Relaxed structures: P31c Ge3N4(10-10) on Pm-3m BaSnO3(110)

1 cell of Ge3N4(10-10) on 2 of BaSnO3(110), with [0001] along [1-10]; the film is strained by +0.5% and −1.8% in the plane and +0.4% along its normal. The learned potential PET-MAD placed the film on the substrate, for up to three pairs of terminations. DFT then relaxed up to 6 Å on each side of the interface, with the rest of the substrate held and the rest of the film rigid, and the same atoms of each slab alone.

The strained slab of P31c Ge3N4(10-10) alone (36 Ge and 48 N atoms), relaxed in r2SCAN+rVV10:
84
Lattice="0 5.8312 0 -8.2465 0 0 0 0 33.6" pbc="T T F"
Ge -3.871 1.973 6.673
N -3.581 0.2 6.823
N -0.542 5.536 7.012
N -5.583 1.759 7.258
N -2.889 3.281 7.288
Ge -2.153 5.04 7.361
N -6.249 4.604 7.623
Ge -5.109 0.067 7.912
Ge -6.051 3.025 8.493
Ge -7.924 4.968 8.472
Ge -2.958 3.097 9.192
N -7.71 3.206 9.215
N -2.111 4.696 9.308
N -4.647 0.175 9.694
N -2.034 1.675 9.748
N -4.68 3.044 9.729
N -7.581 0.358 9.857
Ge -0.27 1.921 10.22
Ge -2.925 0.169 10.289
Ge -6.056 0.146 10.85
Ge -4.989 3.05 11.507
N -5.982 1.614 11.931
N -0.524 2.261 12.042
N -5.944 4.53 11.953
N -2.864 0.289 12.118
N -3.418 3.204 12.439
Ge -2.186 1.885 12.732
Ge -7.346 1.884 13.14
Ge -3.223 4.8 13.332
Ge -6.311 4.8 13.739
N -7.543 0.287 14.032
N -6.984 3.203 14.355
N -4.648 5.177 14.428
N -1.817 1.616 14.517
N -1.858 4.53 14.541
Ge -0.85 0.136 14.998
Ge -1.928 3.053 15.622
Ge -7.045 3.049 16.182
Ge -4.417 4.787 16.21
N -3.545 3.191 16.483
N -0.523 0.145 16.805
N -6.145 1.609 16.825
N -0.523 3.06 16.807
N -6.144 4.525 16.787
N -3.542 0.276 17.13
Ge -7.046 0.132 17.43
Ge -4.417 1.87 17.401
Ge -1.926 0.137 17.99
Ge -0.85 3.051 18.614
N -1.859 1.614 19.071
N -1.82 4.53 19.093
N -4.647 2.261 19.182
N -6.987 0.289 19.258
N -7.541 3.204 19.578
Ge -6.309 1.885 19.872
Ge -3.223 1.884 20.28
Ge -7.346 4.8 20.472
Ge -2.187 4.8 20.879
N -3.42 0.287 21.171
N -2.86 3.203 21.494
N -0.525 5.177 21.568
N -5.94 1.616 21.657
N -5.981 4.53 21.681
Ge -4.991 0.135 22.104
Ge -6.053 3.063 22.76
Ge -2.922 3.079 23.323
Ge -0.269 4.83 23.391
N -7.595 3.256 23.73
N -4.68 0.144 23.881
N -4.646 3.114 23.914
N -2.033 4.585 23.861
N -2.108 1.771 24.293
Ge -2.96 0.174 24.416
N -7.709 0.282 24.4
Ge -6.043 0.12 25.123
Ge -7.921 2.047 25.13
Ge -5.101 3.007 25.7
N -6.244 1.709 25.973
Ge -2.165 2.106 26.245
N -2.906 0.356 26.317
N -5.586 4.69 26.368
N -0.556 2.619 26.576
N -3.582 3.108 26.799
Ge -3.882 4.893 27.019
